Relaxed structures from a DFT study of Sc(CH3C(CH2)CH3)Br2 adsorbed on Al/Sc-terminated Al3Sc(111)

They can include metastable forms and reference structures, such as a clean host or a free molecule. Learned potentials proposed many of the starting structures, and made any amorphous part.

A slab (Al48Br2C4H8Sc17), relaxed in rev-vdW-DF2 with the first 32 atoms held:
79
Lattice="11.5808 0 0 -5.7904 10.0292 0 0 0 27.5" pbc="T T F"
Sc 0 0 6
Al 2.895 0 6
Sc 5.79 0 6
Al 8.686 0 6
Al -1.448 2.507 6
Al 1.448 2.507 6
Al 4.343 2.507 6
Al 7.238 2.507 6
Sc -2.895 5.015 6
Al 0 5.015 6
Sc 2.895 5.015 6
Al 5.79 5.015 6
Al -4.343 7.522 6
Al -1.448 7.522 6
Al 1.448 7.522 6
Al 4.343 7.522 6
Al 1.448 0.836 8.364
Al 4.343 0.836 8.364
Al 7.238 0.836 8.364
Al 10.133 0.836 8.364
Sc 0 3.343 8.364
Al 2.895 3.343 8.364
Sc 5.79 3.343 8.364
Al 8.686 3.343 8.364
Al -1.448 5.85 8.364
Al 1.448 5.85 8.364
Al 4.343 5.85 8.364
Al 7.238 5.85 8.364
Sc -2.895 8.358 8.364
Al 0 8.358 8.364
Sc 2.895 8.358 8.364
Al 5.79 8.358 8.364
Sc 2.881 1.666 10.686
Al 5.801 1.67 10.749
Sc 8.687 1.675 10.71
Sc -0.004 6.686 10.704
Sc 5.786 6.693 10.71
Al -0.009 1.711 10.767
Al -1.42 4.173 10.772
Al 1.424 4.181 10.8
Al 4.34 4.198 10.75
Al 7.206 4.165 10.776
Al -2.89 6.719 10.768
Al 2.881 6.707 10.819
Al -4.323 9.172 10.757
Al -1.455 9.178 10.791
Al 1.451 9.178 10.811
Al 4.297 9.172 10.775
Al 4.34 2.523 12.93
Sc -2.886 5.023 13.105
Sc 5.777 10.025 13.055
Al -1.419 2.532 13.227
Al 1.391 2.478 13.185
Al 7.294 2.522 13.155
Al 0.002 5 13.238
Al 5.826 5.049 13.154
Al -4.317 7.546 13.208
Al -1.449 7.539 13.227
Al 4.32 7.554 13.218
Al -2.956 9.987 13.162
Al 2.902 9.995 13.205
Sc 5.773 0.065 13.288
Sc 2.943 4.977 13.302
Al 1.449 7.534 13.268
Sc 5.468 3.157 15.38
H -2.874 5.913 15.454
Br 5.413 0.625 16.016
H 9.135 4.219 15.975
Br 3.292 4.463 16.036
H 6.473 6.87 16.149
C -2.874 5.181 16.293
C 7.341 5.049 16.887
H -2.186 5.629 17.032
C 6.591 6.325 17.103
H 7.482 2.941 17.23
C 6.86 3.842 17.292
H 5.599 6.164 17.543
H 7.177 6.987 17.764
H 5.947 3.782 17.898

A slab (Al48Br2C4H8Sc17), relaxed in rev-vdW-DF2 with the first 32 atoms held:
79
Lattice="11.5808 0 0 -5.7904 10.0292 0 0 0 27.5" pbc="T T F"
Sc 0 0 6
Al 2.895 0 6
Sc 5.79 0 6
Al 8.686 0 6
Al -1.448 2.507 6
Al 1.448 2.507 6
Al 4.343 2.507 6
Al 7.238 2.507 6
Sc -2.895 5.015 6
Al 0 5.015 6
Sc 2.895 5.015 6
Al 5.79 5.015 6
Al -4.343 7.522 6
Al -1.448 7.522 6
Al 1.448 7.522 6
Al 4.343 7.522 6
Al 1.448 0.836 8.364
Al 4.343 0.836 8.364
Al 7.238 0.836 8.364
Al 10.133 0.836 8.364
Sc 0 3.343 8.364
Al 2.895 3.343 8.364
Sc 5.79 3.343 8.364
Al 8.686 3.343 8.364
Al -1.448 5.85 8.364
Al 1.448 5.85 8.364
Al 4.343 5.85 8.364
Al 7.238 5.85 8.364
Sc -2.895 8.358 8.364
Al 0 8.358 8.364
Sc 2.895 8.358 8.364
Al 5.79 8.358 8.364
Al 0.01 1.671 10.749
Sc 2.896 1.675 10.71
Sc 8.67 1.666 10.686
Al -1.45 4.198 10.75
Sc -0.005 6.693 10.711
Sc 5.786 6.686 10.704
Al 5.781 1.711 10.767
Al 1.415 4.165 10.776
Al 4.37 4.173 10.773
Al 7.214 4.181 10.8
Al -2.909 6.707 10.819
Al 2.9 6.719 10.768
Al -4.34 9.179 10.81
Al -1.494 9.172 10.775
Al 1.467 9.172 10.757
Al 4.335 9.178 10.791
Al -1.451 2.523 12.93
Sc 2.903 5.023 13.106
Sc -0.014 10.026 13.055
Al 1.503 2.522 13.155
Al 4.37 2.533 13.228
Al 7.18 2.478 13.184
Al 0.035 5.049 13.154
Al 5.792 5 13.238
Al 1.472 7.546 13.208
Al 4.341 7.54 13.227
Al -1.471 7.554 13.218
Al -2.889 9.995 13.205
Al 2.833 9.988 13.162
Sc -0.018 0.065 13.287
Sc -2.848 4.977 13.301
Al -4.342 7.535 13.268
Sc -0.325 3.156 15.38
H 2.898 5.924 15.455
Br 11.203 0.624 16.016
H 3.337 4.232 15.973
Br -2.502 4.459 16.036
H 0.655 6.865 16.153
C 2.904 5.191 16.293
C 1.54 5.051 16.889
H 3.59 5.643 17.032
C 0.783 6.322 17.108
H 1.693 2.944 17.229
C 1.066 3.841 17.293
H -0.205 6.156 17.553
H 1.368 6.99 17.763
H 0.154 3.775 17.9

A slab (Al48Br2C4H8Sc17), relaxed in rev-vdW-DF2 with the first 32 atoms held:
79
Lattice="11.5808 0 0 -5.7904 10.0292 0 0 0 27.5" pbc="T T F"
Sc 0 0 6
Al 2.895 0 6
Sc 5.79 0 6
Al 8.686 0 6
Al -1.448 2.507 6
Al 1.448 2.507 6
Al 4.343 2.507 6
Al 7.238 2.507 6
Sc -2.895 5.015 6
Al 0 5.015 6
Sc 2.895 5.015 6
Al 5.79 5.015 6
Al -4.343 7.522 6
Al -1.448 7.522 6
Al 1.448 7.522 6
Al 4.343 7.522 6
Al 1.448 0.836 8.364
Al 4.343 0.836 8.364
Al 7.238 0.836 8.364
Al 10.133 0.836 8.364
Sc 0 3.343 8.364
Al 2.895 3.343 8.364
Sc 5.79 3.343 8.364
Al 8.686 3.343 8.364
Al -1.448 5.85 8.364
Al 1.448 5.85 8.364
Al 4.343 5.85 8.364
Al 7.238 5.85 8.364
Sc -2.895 8.358 8.364
Al 0 8.358 8.364
Sc 2.895 8.358 8.364
Al 5.79 8.358 8.364
Sc 2.902 1.668 10.677
Sc 8.678 1.668 10.692
Sc -0.001 6.693 10.686
Sc 5.788 6.689 10.693
Al -0.016 1.661 10.762
Al 5.798 1.694 10.78
Al -1.419 4.161 10.761
Al 1.447 4.197 10.761
Al 4.351 4.181 10.8
Al 7.199 4.16 10.769
Al -2.899 6.729 10.767
Al 2.899 6.702 10.831
Al -4.339 9.187 10.803
Al -1.462 9.178 10.778
Al 1.471 9.181 10.792
Al 4.329 9.184 10.836
Al 1.329 2.573 12.95
Sc 8.677 5.021 13.047
Al 4.445 2.524 13.131
Al -2.856 9.938 13.138
Sc 0.004 10.027 13.142
Al 7.253 2.514 13.241
Al -1.476 2.559 13.185
Al -0.059 5.017 13.18
Al 5.806 5.007 13.207
Al -4.327 7.516 13.207
Al -1.447 7.505 13.212
Al 1.474 7.528 13.215
Al 2.901 10.007 13.236
Sc 0.057 0.045 13.309
Sc 2.884 4.947 13.301
Al 4.338 7.526 13.267
Sc 2.616 1.851 15.313
H 0.034 9.101 15.435
H 6.278 0.772 15.934
Br 0.471 0.52 16.032
Br 2.656 4.37 16.023
H -2.21 8.185 16.163
C 0.053 9.846 16.265
C -1.304 9.996 16.873
H 0.748 9.396 16.996
C -2.059 8.729 17.114
C 4.013 1.185 17.247
H 4.638 2.081 17.159
H -3.037 8.901 17.58
H -1.462 8.06 17.758
H 3.1 1.267 17.851

A slab (Al48Br2C4H8Sc17), relaxed in rev-vdW-DF2 with the first 32 atoms held:
79
Lattice="11.5808 0 0 -5.7904 10.0292 0 0 0 27.5" pbc="T T F"
Sc 0 0 6
Al 2.895 0 6
Sc 5.79 0 6
Al 8.686 0 6
Al -1.448 2.507 6
Al 1.448 2.507 6
Al 4.343 2.507 6
Al 7.238 2.507 6
Sc -2.895 5.015 6
Al 0 5.015 6
Sc 2.895 5.015 6
Al 5.79 5.015 6
Al -4.343 7.522 6
Al -1.448 7.522 6
Al 1.448 7.522 6
Al 4.343 7.522 6
Al 1.448 0.836 8.364
Al 4.343 0.836 8.364
Al 7.238 0.836 8.364
Al 10.133 0.836 8.364
Sc 0 3.343 8.364
Al 2.895 3.343 8.364
Sc 5.79 3.343 8.364
Al 8.686 3.343 8.364
Al -1.448 5.85 8.364
Al 1.448 5.85 8.364
Al 4.343 5.85 8.364
Al 7.238 5.85 8.364
Sc -2.895 8.358 8.364
Al 0 8.358 8.364
Sc 2.895 8.358 8.364
Al 5.79 8.358 8.364
Sc 2.885 1.673 10.688
Sc 8.687 1.671 10.69
Sc -0.003 6.689 10.69
Sc 5.789 6.698 10.681
Al -0.006 1.709 10.798
Al 5.789 1.718 10.767
Al -1.44 4.179 10.83
Al 1.429 4.18 10.832
Al 4.321 4.177 10.761
Al 7.256 4.175 10.763
Al -2.89 6.699 10.805
Al 2.887 6.702 10.803
Al -4.326 9.194 10.774
Al -1.485 9.173 10.765
Al 1.478 9.177 10.763
Al 4.315 9.193 10.779
Al 5.791 4.877 12.949
Sc 0.001 10.022 13.044
Sc 0.003 0.007 13.137
Al -4.28 7.61 13.14
Al 4.277 7.61 13.136
Al 2.906 0.001 13.203
Al 8.668 0.004 13.229
Al -1.437 2.534 13.238
Al 1.437 2.532 13.225
Al 4.362 2.465 13.19
Al 7.218 2.456 13.199
Al -1.432 7.544 13.214
Al 1.437 7.556 13.199
Al -0.011 5.002 13.252
Sc 2.959 5.041 13.305
Sc 8.617 5.043 13.315
Sc 5.781 6.356 15.308
H 0.832 0.47 15.419
H 10.709 0.039 15.928
Br 3.586 5.118 16.021
Br 7.999 5.152 16.031
H -3.06 8.981 16.144
C 0.176 0.127 16.254
C -5.08 8.901 16.864
H 0.233 0.956 16.981
C -3.604 8.863 17.099
C 5.671 7.893 17.246
H 4.584 8 17.162
H -3.275 7.933 17.579
H -3.308 9.721 17.727
H 6.048 7.06 17.852

A slab (Al48Br2C4H8Sc17), relaxed in rev-vdW-DF2 with the first 32 atoms held:
79
Lattice="11.5808 0 0 -5.7904 10.0292 0 0 0 27.5" pbc="T T F"
Sc 0 0 6
Al 2.895 0 6
Sc 5.79 0 6
Al 8.686 0 6
Al -1.448 2.507 6
Al 1.448 2.507 6
Al 4.343 2.507 6
Al 7.238 2.507 6
Sc -2.895 5.015 6
Al 0 5.015 6
Sc 2.895 5.015 6
Al 5.79 5.015 6
Al -4.343 7.522 6
Al -1.448 7.522 6
Al 1.448 7.522 6
Al 4.343 7.522 6
Al 1.448 0.836 8.364
Al 4.343 0.836 8.364
Al 7.238 0.836 8.364
Al 10.133 0.836 8.364
Sc 0 3.343 8.364
Al 2.895 3.343 8.364
Sc 5.79 3.343 8.364
Al 8.686 3.343 8.364
Al -1.448 5.85 8.364
Al 1.448 5.85 8.364
Al 4.343 5.85 8.364
Al 7.238 5.85 8.364
Sc -2.895 8.358 8.364
Al 0 8.358 8.364
Sc 2.895 8.358 8.364
Al 5.79 8.358 8.364
Al 0.01 1.672 10.749
Sc 2.9 1.673 10.704
Sc 8.677 1.67 10.699
Al -1.451 4.197 10.748
Sc -0.004 6.695 10.71
Sc 5.782 6.685 10.713
Al 5.785 1.712 10.767
Al 1.415 4.165 10.757
Al 4.372 4.172 10.77
Al 7.213 4.181 10.803
Al -2.912 6.707 10.818
Al 2.9 6.723 10.767
Al -4.341 9.177 10.81
Al -1.494 9.173 10.776
Al 1.467 9.176 10.756
Al 4.335 9.178 10.793
Al -1.437 2.537 12.955
Sc 5.776 0 13.055
Al 1.502 2.506 13.117
Al 0.027 5.046 13.117
Sc 2.882 5.013 13.077
Al 4.365 2.536 13.224
Al 7.181 2.485 13.195
Al 1.47 7.547 13.215
Al -1.47 7.56 13.213
Al -2.89 9.995 13.207
Al 2.832 9.985 13.161
Sc -0.021 0.061 13.284
Sc -2.849 4.982 13.302
Al 5.774 5.001 13.266
Al -4.345 7.536 13.267
Al 4.325 7.522 13.262
Sc -0.188 3.208 15.383
H 2.527 5.191 15.698
Br 11.163 0.647 15.984
Br -2.389 4.524 16.013
H 3.369 3.045 16.332
C 1.627 5.013 16.297
H 0.919 5.843 16.361
H 2.188 1.849 16.931
C 2.607 2.856 17.101
C 1.545 3.922 17.109
H -0.189 2.885 17.97
H 3.099 2.823 18.088
C 0.452 3.778 18.138
H -0.194 4.662 18.195
H 0.905 3.6 19.127
